Relaxed point defects in W4Se4S4Cl6Mg3 (P-3)

Each is one defect in a periodic cell, named by the atoms that it adds and removes. Nearby atoms may have rearranged, and its site needn't be the most stable one. Unless it was free, the lattice is the bulk crystal's, which may come from another functional.

One Cl vacancy (Cl83Mg42S56Se56W56, charge +1), relaxed in r2SCAN+rVV10:
293
Lattice="12.8422 11.1217 0 -3.2105 16.6825 0 0 0 24.8984" pbc="T T T"
Se 3.21 9.267 1.438
Se 9.632 9.269 1.438
Se -0.002 14.83 1.438
Se 6.421 14.829 1.438
Se 3.208 20.39 1.439
Se 9.631 20.388 1.439
Se -0.001 3.707 1.453
S 3.206 3.712 1.643
S 1.607 6.483 1.643
S 4.812 6.486 1.637
S -0.001 9.269 1.637
S 6.421 9.271 1.634
S -1.604 12.046 1.635
S 1.602 12.047 1.633
S 4.819 12.047 1.633
S 8.025 12.048 1.637
S 11.241 12.05 1.643
S 3.209 14.833 1.633
S 9.634 14.833 1.643
S -1.611 17.61 1.643
S 1.606 17.609 1.637
S 4.812 17.609 1.635
S 8.029 17.607 1.637
S 11.234 17.604 1.643
S 6.42 20.393 1.634
S 4.818 23.169 1.634
S 8.023 23.169 1.634
S 9.631 25.955 1.637
W -0.001 1.854 3.178
W 1.604 4.634 3.178
W 4.816 4.634 3.167
W -0.001 7.415 3.172
W 3.211 7.415 3.167
W 6.421 7.414 3.167
W -1.607 10.195 3.165
W 1.605 10.195 3.164
W 4.816 10.195 3.163
W 8.026 10.194 3.165
W 11.236 10.193 3.167
W -0.001 12.974 3.163
W 3.21 12.975 3.165
W 6.42 12.975 3.164
W 9.63 12.974 3.172
W -1.605 15.754 3.167
W 1.605 15.755 3.164
W 4.814 15.756 3.163
W 8.024 15.756 3.167
W 11.237 15.755 3.178
W 0 18.535 3.172
W 3.21 18.536 3.165
W 6.42 18.536 3.167
W 9.63 18.536 3.167
W 4.815 21.316 3.164
W 8.025 21.316 3.164
W 6.42 24.096 3.164
W 9.631 24.096 3.166
S -0.001 3.707 4.699
S 3.211 9.271 4.673
S 9.63 9.267 4.675
S 0.001 14.826 4.673
S 6.417 14.828 4.674
S 3.212 20.39 4.675
S 9.63 20.392 4.675
Se 3.215 3.704 4.883
Se 1.605 6.495 4.884
Se 4.819 6.49 4.88
Se -0.001 9.27 4.879
Se 6.42 9.266 4.878
Se 8.024 12.048 4.88
Se 11.23 12.045 4.883
Se -1.608 12.05 4.878
Se 1.607 12.05 4.877
Se 4.812 12.05 4.877
Se 3.21 14.825 4.877
Se 9.625 14.826 4.884
Se -1.601 17.606 4.884
Se 1.605 17.608 4.88
Se 4.817 17.61 4.878
Se 8.021 17.612 4.88
Se 11.236 17.616 4.883
Se 6.42 20.388 4.878
Se 4.813 23.172 4.878
Se 8.027 23.171 4.877
Se 9.631 25.946 4.879
Cl 6.419 7.421 8.227
Cl 3.195 9.265 8.22
Cl 9.623 9.263 8.244
Cl 0.004 11.14 8.229
Cl 6.401 11.118 8.229
Cl 3.209 12.976 8.231
Cl 0.003 14.843 8.221
Cl 6.43 14.82 8.221
Cl 3.222 16.667 8.231
Cl 6.414 18.532 8.229
Cl 3.214 20.384 8.245
Cl 9.629 20.397 8.244
Cl 6.419 22.242 8.231
Cl 9.636 24.093 8.228
Cl 3.222 5.508 8.259
Cl -0.056 7.409 8.26
Cl 12.787 11.135 8.257
Cl 9.662 12.931 8.259
Cl 9.668 16.722 8.259
Cl 0.021 18.586 8.259
Mg 2.141 7.428 9.533
Mg 8.548 14.824 9.532
Mg -1.061 16.674 9.531
Mg 5.411 5.579 9.573
Mg -1.086 9.344 9.575
Mg 5.33 9.26 9.565
Mg 2.14 11.129 9.569
Mg 8.501 11.071 9.575
Mg -1.068 12.995 9.566
Mg 5.343 12.972 9.569
Mg 2.145 14.825 9.571
Mg 5.365 16.668 9.568
Mg 2.211 18.509 9.577
Mg 8.512 18.581 9.574
Mg 5.355 20.393 9.572
Mg 8.552 22.247 9.573
Mg 5.348 24.088 9.572
Mg 8.544 25.887 9.572
Mg 2.432 3.705 9.735
Mg 11.621 12.721 9.733
Mg 11.624 16.938 9.736
Cl 1.008 1.956 10.75
Cl 1.008 5.458 10.753
Cl 10.819 14.828 10.752
Cl 4.252 7.386 10.889
Cl 1.056 9.248 10.887
Cl 7.455 9.239 10.911
Cl 4.274 11.113 10.9
Cl -2.15 11.166 10.912
Cl 1.064 12.984 10.901
Cl 7.514 12.975 10.888
Cl 4.29 14.826 10.902
Cl -2.154 14.866 10.887
Cl 1.055 16.702 10.889
Cl 7.529 16.672 10.889
Cl 4.321 18.519 10.913
Cl 7.475 20.406 10.917
Cl 4.299 22.246 10.917
Cl 7.481 24.077 10.917
Cl 10.617 10.985 10.999
Cl 10.624 18.677 11
Cl 1.227 20.384 11.001
Cl 2.141 3.707 13.977
Cl -1.07 5.56 13.977
Cl 5.352 5.561 13.999
Cl 2.137 7.408 13.983
Cl 8.563 7.416 14.003
Cl -1.07 9.27 13.998
Cl 5.349 9.267 13.994
Cl 2.139 11.12 13.99
Cl 8.558 11.122 13.998
Cl -1.07 12.978 13.995
Cl 5.352 12.977 13.992
Cl 11.773 12.975 13.977
Cl 2.139 14.831 13.992
Cl 8.568 14.83 13.985
Cl -1.073 16.687 13.985
Cl 5.353 16.681 13.996
Cl 2.143 18.533 13.999
Cl 8.561 18.536 14
Cl 5.35 20.391 14.003
Cl 8.562 22.243 14.003
Cl 8.562 25.952 14
Mg 1.072 1.852 15.331
Mg 1.071 5.562 15.33
Mg 4.281 7.416 15.334
Mg 1.07 9.27 15.332
Mg 7.488 9.264 15.34
Mg -2.142 11.126 15.34
Mg 4.279 11.122 15.33
Mg 10.697 11.118 15.338
Mg 1.071 12.976 15.331
Mg 7.49 12.976 15.333
Mg -2.14 14.828 15.335
Mg 4.281 14.828 15.333
Mg 10.7 14.828 15.331
Mg 1.071 16.682 15.335
Mg 7.49 16.683 15.336
Mg 4.286 18.535 15.341
Mg 10.7 18.54 15.338
Mg 1.076 20.389 15.338
Mg 7.49 20.391 15.343
Mg 4.283 22.244 15.344
Mg 7.492 24.096 15.344
Cl 0 3.707 16.649
Cl -0.001 0.007 16.656
Cl 3.205 5.558 16.656
Cl 0.001 7.409 16.653
Cl 6.415 7.414 16.666
Cl 3.205 9.264 16.659
Cl 9.63 9.27 16.669
Cl 0.001 11.123 16.663
Cl 6.418 11.123 16.663
Cl 3.21 12.974 16.657
Cl 9.636 12.978 16.655
Cl 0 14.833 16.661
Cl 6.427 14.827 16.661
Cl 3.212 16.681 16.664
Cl 9.638 16.679 16.657
Cl -0.004 18.54 16.655
Cl 6.425 18.533 16.667
Cl 3.21 20.387 16.67
Cl 9.634 20.39 16.669
Cl 6.422 22.244 16.674
Cl 9.634 24.102 16.666
Se 0 1.856 20.021
Se 1.604 4.633 20.021
Se 4.819 4.633 20.021
Se 3.211 7.417 20.021
Se -1.607 10.194 20.021
Se 1.608 10.193 20.02
Se 4.814 10.193 20.02
Se 8.029 10.194 20.021
Se 11.235 10.193 20.021
Se 0 12.977 20.021
Se 6.422 12.978 20.021
Se -1.603 15.754 20.021
Se 1.603 15.755 20.021
Se 4.819 15.755 20.021
Se 8.025 15.755 20.021
Se 11.239 15.754 20.021
Se 3.211 18.538 20.021
Se 9.632 18.538 20.021
Se 4.814 21.316 20.022
Se 8.028 21.315 20.022
Se 6.421 24.099 20.022
S 0 7.414 20.224
S 6.422 7.414 20.226
S 3.211 12.975 20.224
S 9.632 12.975 20.225
S 0 18.536 20.225
S 6.421 18.536 20.226
S 9.631 24.097 20.226
W 0 3.707 21.732
W 3.211 3.708 21.735
W 1.605 6.488 21.734
W 4.816 6.488 21.735
W 0 9.268 21.734
W 3.211 9.269 21.732
W 6.421 9.269 21.735
W 9.631 9.269 21.733
W -1.605 12.049 21.735
W 1.605 12.049 21.734
W 4.816 12.049 21.734
W 8.026 12.049 21.735
W 11.237 12.049 21.735
W 0 14.829 21.732
W 3.211 14.829 21.734
W 6.421 14.829 21.732
W 9.632 14.829 21.735
W -1.605 17.61 21.735
W 1.606 17.609 21.735
W 4.816 17.609 21.735
W 8.026 17.609 21.735
W 11.237 17.609 21.735
W 3.211 20.39 21.733
W 6.421 20.39 21.736
W 9.632 20.39 21.733
W 4.816 23.171 21.736
W 8.026 23.17 21.736
W 9.631 25.951 21.735
S 0 1.85 23.264
S 1.608 4.635 23.263
S 4.813 4.636 23.264
S 3.21 7.411 23.264
S -1.602 10.196 23.264
S 1.602 10.196 23.263
S 4.818 10.197 23.263
S 8.023 10.197 23.264
S 11.24 10.197 23.264
S 0 12.972 23.263
S 6.421 12.972 23.264
S -1.608 15.757 23.263
S 1.608 15.757 23.263
S 4.813 15.757 23.263
S 8.029 15.757 23.264
S 11.235 15.757 23.264
S 3.211 18.532 23.264
S 9.632 18.532 23.264
S 4.818 21.318 23.265
S 8.024 21.318 23.265
S 6.421 24.094 23.265
Se 0 7.414 23.46
Se 6.421 7.415 23.461
Se 3.211 12.975 23.46
Se 9.632 12.975 23.46
Se 0 18.536 23.46
Se 6.421 18.536 23.461
Se 9.632 24.097 23.461

One Cl vacancy (Cl83Mg42S56Se56W56, charge -1), relaxed in r2SCAN+rVV10:
293
Lattice="12.8422 11.1217 0 -3.2105 16.6825 0 0 0 24.8984" pbc="T T T"
Se 3.208 9.268 1.444
Se 9.631 9.271 1.442
Se -0.002 14.832 1.444
Se 6.421 14.83 1.444
Se 3.207 20.391 1.443
Se 9.631 20.389 1.443
Se -0.002 3.709 1.453
S 3.205 3.713 1.645
S 1.606 6.484 1.645
S 4.81 6.487 1.64
S -0.001 9.27 1.64
S 6.419 9.273 1.638
S -1.603 12.048 1.638
S 1.601 12.048 1.638
S 4.818 12.048 1.638
S 8.024 12.05 1.64
S 11.241 12.051 1.645
S 3.209 14.834 1.638
S 9.634 14.834 1.645
S -1.612 17.612 1.645
S 1.604 17.61 1.64
S 4.811 17.609 1.638
S 8.03 17.608 1.64
S 11.234 17.605 1.645
S 6.42 20.394 1.637
S 4.817 23.17 1.637
S 8.023 23.17 1.637
S 9.63 25.957 1.639
W -0.001 1.857 3.178
W 1.602 4.634 3.178
W 4.814 4.635 3.169
W -0.001 7.415 3.174
W 3.209 7.415 3.17
W 6.419 7.415 3.168
W -1.606 10.196 3.167
W 1.604 10.196 3.168
W 4.814 10.196 3.167
W 8.025 10.196 3.167
W 11.236 10.196 3.169
W -0.001 12.976 3.167
W 3.209 12.976 3.169
W 6.42 12.976 3.168
W 9.631 12.976 3.174
W -1.607 15.757 3.17
W 1.604 15.757 3.168
W 4.815 15.756 3.167
W 8.026 15.757 3.17
W 11.238 15.755 3.178
W -0.002 18.537 3.174
W 3.209 18.536 3.167
W 6.42 18.537 3.168
W 9.63 18.536 3.169
W 4.815 21.317 3.166
W 8.025 21.317 3.165
W 6.42 24.098 3.165
W 9.631 24.098 3.168
S -0.001 3.709 4.698
S 3.209 9.27 4.678
S 9.63 9.269 4.676
S -0.001 14.83 4.678
S 6.419 14.83 4.678
S 3.21 20.391 4.676
S 9.63 20.392 4.676
Se 3.211 3.706 4.887
Se 1.602 6.492 4.887
Se 4.817 6.49 4.882
Se -0.002 9.269 4.883
Se 6.419 9.267 4.88
Se 8.026 12.05 4.883
Se 11.232 12.049 4.887
Se -1.609 12.051 4.88
Se 1.605 12.051 4.88
Se 4.812 12.051 4.881
Se 3.209 14.828 4.88
Se 9.628 14.827 4.886
Se -1.604 17.61 4.887
Se 1.603 17.611 4.882
Se 4.817 17.612 4.88
Se 8.022 17.612 4.882
Se 11.237 17.614 4.888
Se 6.42 20.389 4.879
Se 4.812 23.173 4.879
Se 8.027 23.173 4.879
Se 9.63 25.948 4.882
Cl 3.189 5.583 8.194
Cl 0.034 7.409 8.191
Cl 6.418 7.4 8.219
Cl 3.216 9.272 8.227
Cl 9.63 9.261 8.201
Cl -0.006 11.112 8.222
Cl 6.438 11.12 8.221
Cl 3.211 12.977 8.22
Cl 9.624 13.005 8.191
Cl 0.003 14.826 8.227
Cl 6.416 14.831 8.226
Cl -3.18 16.691 8.19
Cl 3.204 16.697 8.222
Cl 9.62 16.653 8.191
Cl -0.02 18.515 8.191
Cl 6.436 18.539 8.218
Cl 3.218 20.391 8.207
Cl 9.631 20.394 8.208
Cl 6.424 22.244 8.211
Cl 9.626 24.11 8.217
Mg 1.791 3.712 9.362
Mg -0.907 5.281 9.387
Mg 11.948 13.288 9.355
Mg 8.562 7.42 9.548
Mg 5.35 20.387 9.549
Mg 8.569 22.245 9.548
Mg 8.559 26.009 9.55
Mg 5.308 5.53 9.558
Mg 2.133 7.399 9.567
Mg -1.071 9.212 9.553
Mg 5.36 9.264 9.552
Mg 2.138 11.116 9.555
Mg 8.618 11.147 9.551
Mg -1.074 12.974 9.551
Mg 5.36 12.975 9.554
Mg 2.136 14.838 9.555
Mg 8.58 14.831 9.565
Mg -1.081 16.702 9.566
Mg 5.35 16.69 9.552
Mg 8.61 18.511 9.552
Mg 2.092 18.571 9.556
Cl 4.238 3.71 10.842
Cl 10.726 11.159 10.842
Cl 10.733 18.484 10.834
Cl 4.295 7.424 10.885
Cl 1.072 9.282 10.888
Cl 7.504 9.278 10.874
Cl -2.134 11.108 10.875
Cl 4.285 11.124 10.884
Cl 1.072 12.973 10.885
Cl 7.484 12.969 10.884
Cl -2.141 14.814 10.882
Cl 4.278 14.829 10.884
Cl 1.08 16.679 10.887
Cl 7.477 16.691 10.884
Cl 4.269 18.541 10.875
Cl 7.5 20.384 10.87
Cl 4.277 22.244 10.872
Cl 7.498 24.105 10.868
Cl 1.116 1.771 10.957
Cl 1.121 5.645 10.96
Cl 10.604 14.827 10.958
Cl 2.139 3.708 13.976
Cl -1.071 5.558 13.976
Cl 5.351 5.56 13.978
Cl 2.145 7.419 13.986
Cl -1.07 9.266 13.979
Cl 5.352 9.27 13.984
Cl 2.139 11.12 13.987
Cl 8.562 11.122 13.978
Cl -1.069 12.974 13.983
Cl 5.352 12.977 13.986
Cl 11.774 12.975 13.974
Cl 2.139 14.831 13.986
Cl 8.555 14.831 13.985
Cl -1.069 16.675 13.985
Cl 5.35 16.682 13.984
Cl 2.14 18.536 13.979
Cl 8.562 18.535 13.978
Cl 5.351 20.391 13.979
Cl 8.561 22.242 13.978
Cl 5.354 24.098 13.978
Cl 8.563 25.952 13.976
Mg 1.069 1.856 15.293
Mg 4.274 3.707 15.296
Mg 1.068 5.558 15.294
Mg 4.282 7.412 15.306
Mg 1.069 9.262 15.307
Mg 7.495 9.27 15.302
Mg -2.14 11.118 15.302
Mg 4.281 11.123 15.309
Mg 10.705 11.127 15.294
Mg 1.07 12.976 15.309
Mg 7.497 12.977 15.306
Mg -2.142 14.83 15.306
Mg 4.28 14.83 15.31
Mg 10.705 14.826 15.294
Mg 1.065 16.686 15.307
Mg 7.493 16.684 15.306
Mg 4.278 18.538 15.303
Mg 10.705 18.53 15.297
Mg 7.492 20.386 15.302
Mg 4.278 22.245 15.301
Mg 7.495 24.1 15.3
Cl 0 0.002 16.646
Cl -0.001 3.706 16.645
Cl 3.209 5.559 16.646
Cl 0 7.409 16.644
Cl 6.424 7.416 16.643
Cl 9.637 9.271 16.643
Cl -0.001 11.118 16.649
Cl 6.424 11.122 16.649
Cl 3.21 12.976 16.649
Cl 9.636 12.975 16.643
Cl 3.208 16.685 16.65
Cl 9.634 16.68 16.646
Cl -0.004 18.539 16.643
Cl 6.419 18.537 16.644
Cl 3.207 20.392 16.644
Cl 9.633 20.385 16.645
Cl 6.422 22.244 16.643
Cl 9.633 24.094 16.643
Cl 3.213 9.269 16.652
Cl -0.001 14.828 16.652
Cl 6.421 14.83 16.652
Se -0.001 1.856 20.01
Se 1.603 4.633 20.01
Se 4.817 4.633 20.01
Se 3.21 7.417 20.01
Se -1.608 10.194 20.01
Se 1.607 10.194 20.011
Se 4.813 10.194 20.01
Se 8.028 10.194 20.01
Se 11.235 10.194 20.01
Se -0.001 12.978 20.011
Se 6.421 12.978 20.011
Se -1.604 15.755 20.01
Se 1.602 15.755 20.01
Se 4.817 15.755 20.011
Se 8.024 15.755 20.01
Se 11.238 15.755 20.01
Se 3.21 18.539 20.011
Se 9.631 18.538 20.01
Se 4.813 21.316 20.01
Se 8.028 21.316 20.01
Se 6.421 24.1 20.01
S -0.001 7.415 20.213
S 6.42 7.415 20.213
S 3.21 12.976 20.214
S 9.631 12.976 20.214
S -0.001 18.536 20.214
S 6.42 18.536 20.214
S 9.631 24.097 20.214
W -0.001 3.708 21.721
W 3.21 3.708 21.723
W 1.604 6.488 21.723
W 4.815 6.489 21.723
W -0.001 9.269 21.723
W 3.21 9.269 21.722
W 6.42 9.269 21.723
W 9.631 9.269 21.721
W -1.606 12.049 21.724
W 1.604 12.05 21.724
W 4.815 12.05 21.724
W 8.026 12.049 21.724
W 11.236 12.049 21.723
W -0.001 14.83 21.722
W 3.21 14.83 21.724
W 6.42 14.83 21.722
W 9.631 14.83 21.723
W -1.606 17.61 21.723
W 1.604 17.61 21.724
W 4.815 17.61 21.724
W 8.026 17.61 21.724
W 11.236 17.61 21.723
W 3.21 20.391 21.722
W 6.42 20.39 21.723
W 9.631 20.39 21.722
W 4.815 23.171 21.723
W 8.026 23.171 21.724
W 9.631 25.951 21.724
S -0.001 1.851 23.252
S 1.607 4.636 23.252
S 4.812 4.636 23.252
S 3.21 7.411 23.252
S -1.604 10.196 23.252
S 1.602 10.197 23.252
S 4.818 10.197 23.252
S 8.023 10.197 23.252
S 11.239 10.197 23.252
S -0.001 12.972 23.253
S 6.421 12.972 23.253
S -1.609 15.758 23.253
S 1.607 15.757 23.253
S 4.812 15.758 23.253
S 8.028 15.758 23.252
S 11.234 15.757 23.252
S 3.21 18.533 23.253
S 9.631 18.533 23.252
S 4.818 21.318 23.252
S 8.023 21.318 23.252
S 6.42 24.094 23.252
Se -0.001 7.415 23.448
Se 6.42 7.415 23.448
Se 3.21 12.976 23.449
Se 9.631 12.976 23.449
Se -0.001 18.536 23.449
Se 6.42 18.536 23.449
Se 9.631 24.097 23.449

One Cl vacancy (Cl83Mg42S56Se56W56, atomic moments summing to 0.2 μB), relaxed in r2SCAN+rVV10:
293
Lattice="12.8422 11.1217 0 -3.2105 16.6825 0 0 0 24.8984" pbc="T T T"
Se -0.003 3.71 1.449
Se 3.207 9.27 1.441
Se 9.629 9.271 1.441
Se -0.004 14.832 1.441
Se 6.419 14.832 1.441
Se 3.207 20.392 1.441
Se 9.629 20.392 1.441
S 3.205 3.713 1.641
S 1.605 6.486 1.641
S 4.81 6.488 1.638
S -0.003 9.273 1.638
S 6.418 9.274 1.637
S -1.605 12.049 1.637
S 1.6 12.049 1.637
S 4.816 12.049 1.637
S 8.022 12.05 1.638
S 11.239 12.051 1.641
S 3.207 14.834 1.637
S 9.632 14.835 1.641
S -1.612 17.612 1.641
S 1.604 17.61 1.638
S 4.81 17.61 1.637
S 8.027 17.61 1.637
S 11.233 17.608 1.641
S 6.418 20.395 1.636
S 4.816 23.171 1.637
S 8.021 23.171 1.637
S 9.629 25.957 1.637
W -0.002 1.857 3.174
W 1.602 4.635 3.174
W 4.813 4.636 3.167
W -0.002 7.416 3.171
W 3.208 7.416 3.167
W 6.419 7.416 3.168
W -1.607 10.196 3.166
W 1.602 10.197 3.166
W 4.813 10.196 3.166
W 8.024 10.197 3.166
W 11.235 10.196 3.167
W -0.002 12.977 3.166
W 3.208 12.977 3.168
W 6.419 12.977 3.166
W 9.63 12.976 3.17
W -1.608 15.757 3.167
W 1.603 15.757 3.166
W 4.813 15.757 3.166
W 8.024 15.757 3.167
W 11.237 15.756 3.174
W -0.002 18.537 3.171
W 3.208 18.537 3.166
W 6.419 18.537 3.168
W 9.63 18.537 3.167
W 4.813 21.318 3.165
W 8.024 21.318 3.165
W 6.419 24.098 3.165
W 9.629 24.098 3.168
S -0.003 3.71 4.695
S 3.207 9.271 4.676
S 9.627 9.271 4.675
S -0.004 14.831 4.676
S 6.417 14.831 4.676
S 3.207 20.392 4.675
S 9.627 20.393 4.675
Se 3.209 3.707 4.883
Se 1.6 6.494 4.882
Se 4.814 6.492 4.881
Se -0.005 9.27 4.881
Se 6.417 9.269 4.879
Se -1.612 12.053 4.879
Se 1.603 12.053 4.88
Se 4.809 12.053 4.879
Se 8.023 12.052 4.881
Se 11.229 12.051 4.882
Se 3.207 14.829 4.879
Se 9.625 14.829 4.881
Se -1.606 17.611 4.883
Se 1.6 17.613 4.88
Se 4.814 17.613 4.88
Se 8.019 17.614 4.88
Se 11.234 17.615 4.883
Se 6.417 20.39 4.879
Se 4.809 23.174 4.879
Se 8.024 23.174 4.879
Se 9.627 25.951 4.88
Cl 0.01 0.022 8.218
Cl 3.195 5.552 8.224
Cl 0.011 7.394 8.22
Cl 6.423 7.417 8.22
Cl 3.216 9.27 8.227
Cl 9.637 9.272 8.22
Cl 0.004 11.116 8.223
Cl 6.426 11.126 8.222
Cl 3.212 12.974 8.225
Cl 9.646 12.991 8.215
Cl 0.004 14.826 8.226
Cl 6.422 14.829 8.225
Cl 3.21 16.683 8.222
Cl 9.647 16.668 8.216
Cl -0.015 18.545 8.222
Cl 6.425 18.534 8.219
Cl 3.211 20.389 8.221
Cl 9.637 20.387 8.221
Cl 6.425 22.244 8.22
Cl 9.637 24.1 8.219
Mg 8.573 18.53 9.549
Mg 8.566 25.962 9.549
Mg 2.096 3.707 9.57
Mg -1.042 5.515 9.554
Mg 5.35 5.558 9.551
Mg 2.146 7.415 9.559
Mg 8.566 7.419 9.554
Mg -1.067 9.254 9.552
Mg 5.356 9.27 9.559
Mg 2.144 11.119 9.561
Mg 8.575 11.13 9.55
Mg -1.067 12.973 9.558
Mg 5.354 12.977 9.56
Mg 11.8 13.023 9.553
Mg 2.142 14.828 9.56
Mg 8.563 14.828 9.556
Mg -1.065 16.682 9.556
Mg 5.353 16.682 9.557
Mg 2.135 18.54 9.552
Mg 5.353 20.389 9.554
Mg 8.567 22.243 9.554
Cl 1.083 1.84 10.909
Cl 4.26 3.708 10.876
Cl 1.082 5.575 10.911
Cl 4.288 7.411 10.887
Cl 1.07 9.264 10.888
Cl 7.5 9.274 10.885
Cl -2.136 11.115 10.885
Cl 4.285 11.123 10.892
Cl 10.719 11.146 10.874
Cl 1.072 12.973 10.892
Cl 7.497 12.973 10.887
Cl -2.141 14.83 10.885
Cl 4.282 14.829 10.891
Cl 10.688 14.829 10.909
Cl 1.074 16.685 10.888
Cl 7.496 16.685 10.884
Cl 4.28 18.536 10.885
Cl 10.717 18.511 10.875
Cl 7.497 20.386 10.883
Cl 4.284 22.246 10.884
Cl 7.498 24.102 10.883
Cl 2.141 3.708 13.987
Cl -1.071 5.559 13.987
Cl 5.351 5.56 13.986
Cl 2.142 7.415 13.986
Cl 8.563 7.415 13.986
Cl -1.071 9.267 13.986
Cl 5.35 9.269 13.985
Cl 2.139 11.12 13.986
Cl 8.561 11.122 13.985
Cl -1.07 12.975 13.986
Cl 5.352 12.976 13.986
Cl 11.774 12.976 13.987
Cl 2.139 14.831 13.987
Cl 8.561 14.83 13.987
Cl -1.071 16.681 13.987
Cl 5.351 16.682 13.987
Cl 2.141 18.537 13.986
Cl 8.563 18.536 13.986
Cl 5.35 20.391 13.986
Cl 8.561 22.242 13.985
Cl 8.561 25.953 13.985
Mg 1.071 1.854 15.319
Mg 4.281 3.707 15.319
Mg 1.069 5.562 15.319
Mg 4.282 7.415 15.319
Mg 1.07 9.266 15.319
Mg 7.491 9.268 15.318
Mg -2.141 11.121 15.318
Mg 4.28 11.122 15.319
Mg 10.701 11.123 15.318
Mg 1.071 12.975 15.319
Mg 7.492 12.976 15.319
Mg -2.141 14.827 15.319
Mg 4.28 14.828 15.32
Mg 10.701 14.827 15.319
Mg 1.069 16.684 15.319
Mg 7.491 16.683 15.319
Mg 4.282 18.537 15.319
Mg 10.703 18.536 15.319
Mg 7.491 20.388 15.319
Mg 4.28 22.244 15.319
Mg 7.493 24.097 15.318
Cl 0 0 16.654
Cl 0 3.707 16.655
Cl 3.21 5.561 16.655
Cl 0 7.414 16.653
Cl 6.421 7.415 16.652
Cl 3.21 9.268 16.656
Cl 9.632 9.268 16.655
Cl -0.001 11.121 16.654
Cl 6.421 11.121 16.654
Cl 3.21 12.975 16.652
Cl 9.631 12.975 16.653
Cl 0 14.829 16.655
Cl 6.421 14.829 16.656
Cl 3.21 16.683 16.655
Cl 9.632 16.682 16.656
Cl 0 18.537 16.653
Cl 6.421 18.536 16.653
Cl 3.21 20.389 16.656
Cl 9.631 20.389 16.656
Cl 6.421 22.243 16.654
Cl 9.632 24.096 16.652
Se 0 1.856 20.014
Se 1.604 4.633 20.014
Se 4.818 4.633 20.014
Se 3.211 7.417 20.014
Se -1.607 10.194 20.014
Se 1.608 10.194 20.014
Se 4.814 10.194 20.014
Se 8.029 10.194 20.015
Se 11.235 10.194 20.014
Se 0 12.978 20.015
Se 6.422 12.978 20.014
Se -1.603 15.755 20.014
Se 1.604 15.755 20.014
Se 4.818 15.755 20.014
Se 8.025 15.755 20.014
Se 11.239 15.754 20.015
Se 3.211 18.538 20.014
Se 9.632 18.538 20.014
Se 4.814 21.316 20.014
Se 8.029 21.316 20.014
Se 6.421 24.099 20.014
S 0 7.415 20.218
S 6.421 7.415 20.218
S 3.21 12.976 20.218
S 9.632 12.976 20.219
S 0 18.536 20.219
S 6.421 18.536 20.219
S 9.631 24.097 20.219
W -0.002 3.709 21.726
W 3.209 3.709 21.728
W 1.604 6.489 21.729
W 4.814 6.489 21.728
W -0.002 9.27 21.728
W 3.209 9.27 21.726
W 6.419 9.27 21.728
W 9.63 9.27 21.726
W -1.607 12.05 21.729
W 1.603 12.05 21.728
W 4.814 12.05 21.728
W 8.025 12.05 21.729
W 11.235 12.05 21.729
W -0.002 14.831 21.726
W 3.209 14.83 21.728
W 6.419 14.831 21.726
W 9.63 14.831 21.728
W -1.607 17.611 21.728
W 1.604 17.611 21.729
W 4.814 17.611 21.728
W 8.025 17.611 21.729
W 11.235 17.611 21.728
W 3.209 20.391 21.726
W 6.419 20.391 21.728
W 9.63 20.391 21.726
W 4.814 23.171 21.728
W 8.024 23.172 21.728
W 9.63 25.952 21.728
S -0.001 1.851 23.258
S 1.607 4.636 23.257
S 4.812 4.636 23.257
S 3.209 7.412 23.257
S -1.604 10.197 23.257
S 1.601 10.197 23.257
S 4.817 10.197 23.257
S 8.022 10.197 23.257
S 11.238 10.197 23.257
S -0.001 12.973 23.257
S 6.42 12.973 23.258
S -1.61 15.758 23.257
S 1.607 15.757 23.257
S 4.812 15.758 23.257
S 8.028 15.758 23.257
S 11.233 15.758 23.258
S 3.21 18.534 23.257
S 9.63 18.534 23.257
S 4.817 21.319 23.257
S 8.022 21.319 23.257
S 6.42 24.094 23.257
Se -0.001 7.415 23.454
Se 6.42 7.415 23.454
Se 3.21 12.976 23.454
Se 9.631 12.976 23.454
Se -0.001 18.536 23.454
Se 6.42 18.537 23.454
Se 9.63 24.098 23.454
